Relaxed surfaces of Zr9Mo4O3 (P63/mmc)

Miller indices refer to the conventional cell with roughly a = 8.5 Å, c = 8.5 Å. A slab's termination, or an adsorbate's site, needn't be the most stable one. Unless it was free, the lattice is the bulk crystal's, which may come from another functional.

A (10-10) slab with CO added as an adsorbate (1 C, 16 Mo, 13 O and 36 Zr atoms), relaxed in r2SCAN with the first 32 atoms held:
66
Lattice="8.4932 0 0 0 8.6538 0 0 0 29.6626" pbc="T T F"
Zr 2.123 2.764 6.409
Zr 2.123 5.89 6.409
O 4.255 2.296 6.682
O 8.485 2.296 6.682
O 4.255 6.358 6.682
O 8.485 6.358 6.682
Zr 6.37 1.663 6.983
Zr 6.37 6.991 6.983
Zr 4.715 4.327 7.304
Zr 8.024 4.327 7.304
Mo 2.123 4.327 8.716
Zr 0.491 1.656 8.808
Zr 3.755 1.656 8.808
Zr 0.491 6.998 8.808
Zr 3.755 6.998 8.808
Mo 6.37 2.938 9.508
Mo 6.37 5.716 9.508
Zr 6.37 0 9.609
O 0 0 10.343
O 4.247 0 10.343
Mo 0 4.327 10.343
Mo 4.247 4.327 10.343
Zr 2.123 0 11.034
Mo 2.123 2.929 11.15
Mo 2.123 5.725 11.15
Zr 4.773 1.664 11.881
Zr 7.967 1.664 11.881
Zr 4.773 6.99 11.881
Zr 7.967 6.99 11.881
Mo 6.37 4.327 11.957
Zr 0.526 4.327 13.418
Zr 3.72 4.327 13.418
Zr 2.122 1.561 13.751
Zr 2.122 7.093 13.751
O 0.004 2.174 14.094
O 4.246 2.172 14.087
O 0.004 6.479 14.094
O 4.246 6.481 14.087
Zr 6.373 2.776 14.471
Zr 6.373 5.878 14.472
Zr 4.776 0 14.741
Zr 7.968 0 14.748
Mo 2.128 0 16.22
Zr 0.544 2.679 16.332
Zr 3.707 2.686 16.314
Zr 0.544 5.974 16.333
Zr 3.708 5.967 16.315
Mo 6.368 1.414 16.983
Mo 6.368 7.241 16.983
Zr 6.397 4.326 17.281
Mo 0.008 8.653 17.79
Mo 4.236 8.653 17.78
O 0.049 4.328 17.886
O 4.224 4.328 17.876
Zr 2.135 4.326 18.591
Mo 2.111 1.447 18.69
Mo 2.111 7.207 18.692
Zr 4.816 2.587 19.318
Zr 4.816 6.067 19.319
Mo 6.359 -0.001 19.381
Zr 7.903 2.599 19.392
Zr 7.903 6.055 19.393
C 6.297 4.327 19.78
Zr 0.526 0 20.623
Zr 3.718 0 20.62
O 7.478 4.327 20.595

A (10-11) slab (16 Mo, 12 O and 36 Zr atoms), relaxed in r2SCAN with the first 26 atoms held:
64
Lattice="8.6538 0 0 4.3269 11.327 0 0 0 26.0444" pbc="T T F"
Mo 2.929 0.352 11.109
Mo 5.725 0.352 11.109
Zr 8.654 0.275 11.196
Zr 2.762 5.71 11.455
Zr 5.892 5.71 11.455
Zr 5.991 8.93 11.811
Zr 11.317 8.93 11.811
Zr 1.664 2.822 12.315
Zr 6.99 2.822 12.315
Zr 8.654 7.123 12.267
Mo 8.654 10.077 12.925
Mo 4.327 1.41 13.119
O 8.654 1.41 13.119
O 6.49 7.073 13.119
O 10.817 7.073 13.119
Mo 4.327 4.07 13.314
Zr 5.991 11.325 13.924
Zr 11.317 11.325 13.924
Zr 4.327 7.023 13.972
Zr 6.99 5.217 14.428
Zr 10.317 5.217 14.428
Zr 7.089 8.437 14.784
Zr 10.218 8.437 14.784
Zr 8.654 2.544 15.043
Mo 2.929 2.468 15.13
Mo 5.725 2.468 15.13
O 4.327 5.952 7.711
O 2.295 0.572 7.758
O 6.359 0.572 7.758
Mo 8.654 5.64 7.905
Mo 8.654 8.713 8.068
Zr 4.327 0.546 8.365
Zr 2.701 4.921 8.432
Zr 5.953 4.921 8.432
Zr 6.022 10.206 8.841
Zr 11.286 10.206 8.841
Zr 1.62 1.981 9.097
Zr 7.033 1.981 9.097
Zr 4.327 7.507 9.19
Mo 7.279 7.312 9.522
Mo 10.028 7.312 9.522
Zr 8.654 4.594 10.241
O 2.169 3.853 10.318
O 6.485 3.853 10.318
O 4.327 9.555 10.309
Zr 4.327 3.013 10.449
Mo 8.654 9.547 10.374
Zr 8.654 11.086 15.759
Mo 4.327 4.7 15.921
O 6.542 10.279 15.94
O 10.765 10.279 15.94
O 8.654 4.579 15.951
Zr 4.327 9.431 16.037
Mo 2.885 6.892 16.761
Mo 5.769 6.892 16.761
Zr 8.654 6.655 16.864
Zr 1.612 0.843 17.013
Zr 7.042 0.843 17.013
Zr 1.752 4.014 17.356
Zr 6.902 4.014 17.356
Zr 4.327 2.315 17.78
Zr 6.886 9.112 17.8
Zr 10.421 9.112 17.8
Mo 4.327 5.377 18.245

A (21-30) slab (32 Mo, 24 O and 72 Zr atoms), relaxed in r2SCAN with the first 72 atoms held:
128
Lattice="8.4932 0 0 0 22.8958 0 0 0 29.4028" pbc="T T F"
Zr 4.773 2.642 11.806
Zr 7.967 2.642 11.806
O 0 4.906 11.88
O 4.247 4.906 11.88
Mo 0 16.354 11.88
Mo 4.247 16.354 11.88
Zr 0.526 7.17 11.953
Zr 3.72 7.17 11.953
Mo 2.123 14.769 12.185
Zr 6.37 5.359 12.402
Zr 0.526 22.518 12.388
Zr 3.72 22.518 12.388
Zr 4.773 13.334 12.461
Zr 7.967 13.334 12.461
Zr 6.37 20.669 12.643
Mo 2.123 17.411 13.1
Mo 2.123 2.164 13.187
Zr 2.123 9.674 13.165
O 0 8.995 13.296
O 4.247 8.995 13.296
O 0 20.443 13.296
O 4.247 20.443 13.296
Zr 6.37 8.316 13.427
Mo 6.37 15.826 13.405
Mo 6.37 0.579 13.492
Zr 2.123 20.216 13.949
Zr 0.526 4.655 14.131
Zr 3.72 4.655 14.131
Zr 2.123 12.631 14.19
Zr 4.773 18.367 14.204
Zr 7.967 18.367 14.204
Mo 6.37 3.221 14.407
Zr 4.773 10.819 14.639
Zr 7.967 10.819 14.639
Mo 0 1.635 14.712
Mo 4.247 1.635 14.712
O 0 13.083 14.712
O 4.247 13.083 14.712
Zr 0.526 15.348 14.785
Zr 3.72 15.348 14.785
Mo 2.123 0.05 15.017
Zr 0.526 7.799 15.22
Zr 3.72 7.799 15.22
Zr 6.37 13.536 15.235
Zr 4.773 21.511 15.293
Zr 7.967 21.511 15.293
Zr 6.37 5.95 15.475
Mo 2.123 2.692 15.932
Mo 2.123 10.341 16.02
Zr 2.123 17.851 15.998
O 0 5.724 16.129
O 4.247 5.724 16.129
O 0 17.172 16.129
O 4.247 17.172 16.129
Mo 6.37 1.107 16.238
Mo 6.37 8.756 16.325
Zr 6.37 16.493 16.259
Zr 2.123 5.498 16.782
Zr 4.773 3.649 17.037
Zr 7.967 3.649 17.037
Zr 0.526 12.832 16.964
Zr 3.72 12.832 16.964
Zr 2.123 20.808 17.022
Mo 6.37 11.398 17.24
Mo 0 9.812 17.545
Mo 4.247 9.812 17.545
Zr 4.773 18.996 17.472
Zr 7.967 18.996 17.472
O 0 21.26 17.545
O 4.247 21.26 17.545
Zr 0.526 0.629 17.618
Zr 3.72 0.629 17.618
Zr 2.123 16.127 7.65
O 4.249 15.577 7.757
O 8.49 15.577 7.757
Zr 6.37 15.02 7.856
Zr 2.123 19.117 8.582
Zr 4.72 17.403 9.003
Zr 8.02 17.403 9.003
O 0.036 19.659 9.028
O 4.211 19.659 9.028
Zr 0.609 21.782 9.431
Zr 3.637 21.782 9.431
Zr 6.37 20.053 9.541
Zr 0.471 14.335 9.584
Zr 3.775 14.335 9.584
Zr 6.37 12.574 9.808
Mo 2.123 16.888 10.336
O 0.031 0.805 10.438
O 4.216 0.805 10.438
Zr 2.123 1.513 10.402
O 4.275 12.23 10.413
O 8.465 12.23 10.413
Zr 6.37 0.191 10.601
Mo 6.37 15.295 10.64
Zr 2.123 12.077 11.022
Zr 0.533 19.376 11.341
Zr 3.713 19.376 11.341
Zr 2.123 4.408 11.417
Mo 6.37 17.952 11.543
Zr 4.822 10.376 11.562
Zr 7.918 10.376 11.562
Mo 2.123 8.239 17.834
Zr 0.544 15.959 18.029
Zr 3.703 15.959 18.029
Zr 4.776 6.902 18.056
Zr 7.964 6.902 18.056
Zr 6.37 21.729 18.118
Zr 6.37 14.083 18.367
Mo 2.123 10.864 18.749
Mo 2.123 18.462 18.73
Mo 6.37 9.309 18.955
O 4.257 13.843 19.027
O 8.483 13.843 19.027
Mo 6.37 16.913 19.039
Zr 2.123 13.656 19.668
Zr 4.777 11.74 19.754
Zr 7.963 11.74 19.754
Zr 0.546 20.776 19.768
Zr 3.701 20.776 19.768
Mo 6.37 19.642 20.002
Mo 0.002 17.975 20.326
Mo 4.244 17.975 20.326
Mo 2.123 16.295 20.63
Zr 4.783 15.173 20.852
Zr 7.957 15.173 20.852
Mo 2.123 18.733 21.429
Mo 6.37 17.686 21.638

A (21-31) slab (32 Mo, 24 O and 72 Zr atoms), relaxed in r2SCAN with the first 50 atoms held:
128
Lattice="12.1253 0 0 -3.3153 16.9059 0 0 0 26.3692" pbc="T T F"
Zr 2.492 5.854 11.198
Zr -0.598 6.712 11.258
O 1.317 7.847 11.434
O 7.38 7.847 11.434
Zr -1.828 14.635 11.382
O -0.341 16.3 11.434
Mo 5.722 16.3 11.434
Zr 4.462 1.059 11.486
Zr 3.232 8.983 11.61
Zr 0.142 9.84 11.67
Zr 7.254 13.61 11.818
Zr 9.742 4.128 12.059
Zr 5.13 4.174 12.082
Zr 9.294 8.676 12.229
Mo 4.235 14.226 12.209
Mo 2.371 2.95 12.291
Mo 8.207 16.423 12.395
Zr 1.215 14.911 12.462
Zr 2.379 11.884 12.68
Mo -0.114 2.111 12.777
O 5.949 2.111 12.777
O -1.771 10.564 12.777
O 4.291 10.564 12.777
Zr 6.204 9.245 12.874
Zr 7.368 6.217 13.092
Mo 0.376 4.705 13.16
Mo 9.527 1.273 13.263
Mo 4.348 6.902 13.345
Zr -0.711 12.452 13.325
Zr 6.768 0.048 13.472
Zr 2.156 0.094 13.495
Zr 1.329 7.518 13.736
Zr 8.441 11.288 13.885
Zr 5.351 12.145 13.945
Zr 7.436 3.163 14.069
Mo 2.861 4.828 14.121
O 8.924 4.828 14.121
O 1.203 13.281 14.121
O 7.266 13.281 14.121
Zr 10.411 6.493 14.173
Zr 9.181 14.416 14.297
Zr 6.091 15.274 14.357
Zr 4.393 2.137 14.505
Zr 3.566 9.562 14.746
Zr -1.046 9.608 14.769
Mo 1.374 2.754 14.896
Zr 3.118 14.11 14.916
Mo 8.32 8.383 14.978
Zr 10.48 3.438 15.149
Mo 5.346 4.951 15.082
Zr 3.102 15.145 7.702
Zr 4.131 12.322 7.906
Mo 1.298 12.835 8.159
Zr -1.569 13.39 8.5
Zr 8.656 0.383 8.64
Zr 5.702 1.216 8.667
O 7.57 2.425 8.709
O 5.911 10.873 8.698
Zr 4.344 9.34 8.776
Mo -0.517 10.706 8.833
Zr 7.26 12.591 8.821
Zr 9.431 3.483 9.04
O 1.543 2.586 9.051
Zr 1.124 8.372 9.223
Zr 6.501 4.312 9.35
Zr 0.558 15.496 9.466
Zr 8.017 15.618 9.473
Zr 3.376 3.285 9.579
Mo 10.333 8.867 9.573
Mo 5.296 14.412 9.58
Mo 2.238 10.891 9.696
Zr 7.337 9.565 9.904
Zr 8.634 6.507 10.047
O 8.846 13.503 10.047
O 4.552 5.095 10.099
O 10.404 5.085 10.107
Zr 0.255 3.781 10.173
Mo 2.763 13.539 10.198
Zr 1.447 0.858 10.311
Mo 3.24 16.196 10.458
Mo 10.527 1.471 10.607
Zr 5.438 7.031 10.637
Mo 0.241 12.7 10.632
Zr 9.605 11.491 10.829
Zr 5.046 11.589 10.835
Zr 7.529 2.077 11.118
Zr 11.674 0.415 15.387
Mo 5.831 7.563 15.44
O -0.244 7.523 15.468
Zr 0.054 14.674 15.512
O -1.872 16.001 15.46
O 4.214 16.004 15.508
Zr 1.148 11.627 15.735
Mo 6.286 10.193 15.835
Mo -1.804 12.356 15.932
Zr 8.661 0.993 16.04
Mo 3.343 6.696 15.992
Zr 0.565 5.479 16.137
Zr 8.083 5.5 16.251
Zr 7.288 12.98 16.391
Zr 2.211 16.689 16.459
Zr 2.508 0.66 16.697
O 10.544 1.82 16.667
O 4.406 1.791 16.812
Zr 1.195 8.598 16.805
O 2.696 10.254 16.815
Mo 8.823 10.279 16.799
Zr 6.278 2.974 16.975
Zr 3.2 3.746 16.993
Zr 4.145 11.953 16.951
Zr 10.289 7.66 17.14
Zr -2.44 14.899 17.386
Zr 4.764 14.875 17.419
Zr 0.26 2.66 17.49
Mo 7.252 8.299 17.46
Mo 2.157 13.885 17.56
Mo -0.794 10.369 17.749
Zr 4.285 8.907 17.778
O 1.371 4.444 18.013
O 7.132 4.55 17.959
Zr 5.535 5.882 17.975
O 5.774 12.999 17.988
Mo -0.29 13.056 18.088
Mo 9.419 12.067 18.427
Mo 0.249 15.319 18.414
Zr 2.288 6.332 18.492
Zr 6.569 11.084 18.641
Zr 1.692 11.021 18.707

A (10-10) slab with OH added as an adsorbate (1 H, 16 Mo, 13 O and 36 Zr atoms), relaxed in r2SCAN with the first 32 atoms held:
66
Lattice="8.4932 0 0 0 8.6538 0 0 0 29.6626" pbc="T T F"
Zr 2.123 2.764 6.409
Zr 2.123 5.89 6.409
O 4.255 2.296 6.682
O 8.485 2.296 6.682
O 4.255 6.358 6.682
O 8.485 6.358 6.682
Zr 6.37 1.663 6.983
Zr 6.37 6.991 6.983
Zr 4.715 4.327 7.304
Zr 8.024 4.327 7.304
Mo 2.123 4.327 8.716
Zr 0.491 1.656 8.808
Zr 3.755 1.656 8.808
Zr 0.491 6.998 8.808
Zr 3.755 6.998 8.808
Mo 6.37 2.938 9.508
Mo 6.37 5.716 9.508
Zr 6.37 0 9.609
O 0 0 10.343
O 4.247 0 10.343
Mo 0 4.327 10.343
Mo 4.247 4.327 10.343
Zr 2.123 0 11.034
Mo 2.123 2.929 11.15
Mo 2.123 5.725 11.15
Zr 4.773 1.664 11.881
Zr 7.967 1.664 11.881
Zr 4.773 6.99 11.881
Zr 7.967 6.99 11.881
Mo 6.37 4.327 11.957
Zr 0.526 4.327 13.418
Zr 3.72 4.327 13.418
Zr 2.122 1.563 13.751
Zr 2.122 7.091 13.751
O -0.001 2.172 14.091
O 4.247 2.17 14.088
O -0.001 6.482 14.091
O 4.247 6.484 14.088
Zr 6.371 2.777 14.473
Zr 6.371 5.877 14.473
Zr 4.776 0 14.748
Zr 7.969 0 14.748
Mo 2.12 0 16.187
Zr 0.546 2.69 16.325
Zr 3.689 2.693 16.313
Zr 0.546 5.964 16.325
Zr 3.69 5.961 16.313
Mo 6.364 1.423 17.01
Mo 6.364 7.231 17.01
Zr 6.357 4.327 17.244
Mo 4.241 0 17.772
Mo 8.487 0 17.774
O 8.485 4.327 17.845
O 4.197 4.327 17.888
Mo 2.118 1.422 18.629
Mo 2.119 7.233 18.629
Zr 2.119 4.327 18.7
Zr 4.783 2.57 19.299
Zr 7.969 2.583 19.342
Zr 4.784 6.085 19.3
Zr 7.969 6.072 19.342
Mo 6.359 0 19.42
O 0.482 4.328 20.339
Zr 0.513 0 20.607
Zr 3.717 0 20.615
H 0.875 4.326 21.217

A (10-10) slab with OH added as an adsorbate (1 H, 16 Mo, 13 O and 36 Zr atoms), relaxed in r2SCAN with the first 32 atoms held:
66
Lattice="8.4932 0 0 0 8.6538 0 0 0 29.6626" pbc="T T F"
Zr 0.508 0 6.532
Zr 3.738 0 6.532
Mo 6.37 0 7.733
Zr 4.791 2.587 7.875
Zr 7.949 2.587 7.875
Zr 4.791 6.066 7.875
Zr 7.949 6.066 7.875
Mo 2.123 1.444 8.47
Mo 2.123 7.21 8.47
Zr 2.123 4.327 8.602
O 0.007 4.327 9.306
O 4.24 4.327 9.306
Mo 0.022 0 9.367
Mo 4.225 0 9.367
Zr 6.37 4.327 10.017
Mo 6.37 1.398 10.132
Mo 6.37 7.256 10.132
Mo 2.123 0 10.94
Zr 0.526 2.663 10.863
Zr 3.72 2.663 10.863
Zr 0.526 5.991 10.863
Zr 3.72 5.991 10.863
Zr 4.773 0 12.401
Zr 7.967 0 12.401
Zr 6.37 2.762 12.727
Zr 6.37 5.892 12.727
O 0 2.163 13.072
O 4.247 2.163 13.072
O 0 6.49 13.072
O 4.247 6.49 13.072
Zr 2.123 1.565 13.418
Zr 2.123 7.089 13.418
Zr 0.525 4.327 13.744
Zr 3.722 4.327 13.744
Mo 6.37 4.327 15.179
Zr 4.778 1.65 15.281
Zr 7.962 1.65 15.281
Zr 4.778 7.003 15.281
Zr 7.961 7.003 15.281
Mo 2.123 2.931 16.024
Mo 2.123 5.723 16.024
Zr 2.123 0 16.174
O 4.25 0 16.826
O 8.489 0 16.826
Mo 4.247 4.327 16.803
Mo 8.492 4.327 16.803
Zr 6.37 0 17.579
Mo 6.37 2.954 17.621
Mo 6.37 5.7 17.621
Zr 0.468 1.667 18.363
Zr 3.779 1.667 18.363
Mo 2.123 4.326 18.448
Zr 0.468 6.986 18.363
Zr 3.778 6.987 18.363
Zr 4.739 4.327 19.869
Zr 8.001 4.327 19.869
Zr 6.37 1.623 20.278
Zr 6.37 7.031 20.278
O 4.25 2.293 20.491
O 8.488 2.293 20.491
O 4.25 6.36 20.491
O 8.488 6.36 20.491
Zr 2.123 2.773 20.746
Zr 2.123 5.881 20.746
O 6.362 0 21.728
H 6.327 0 22.688
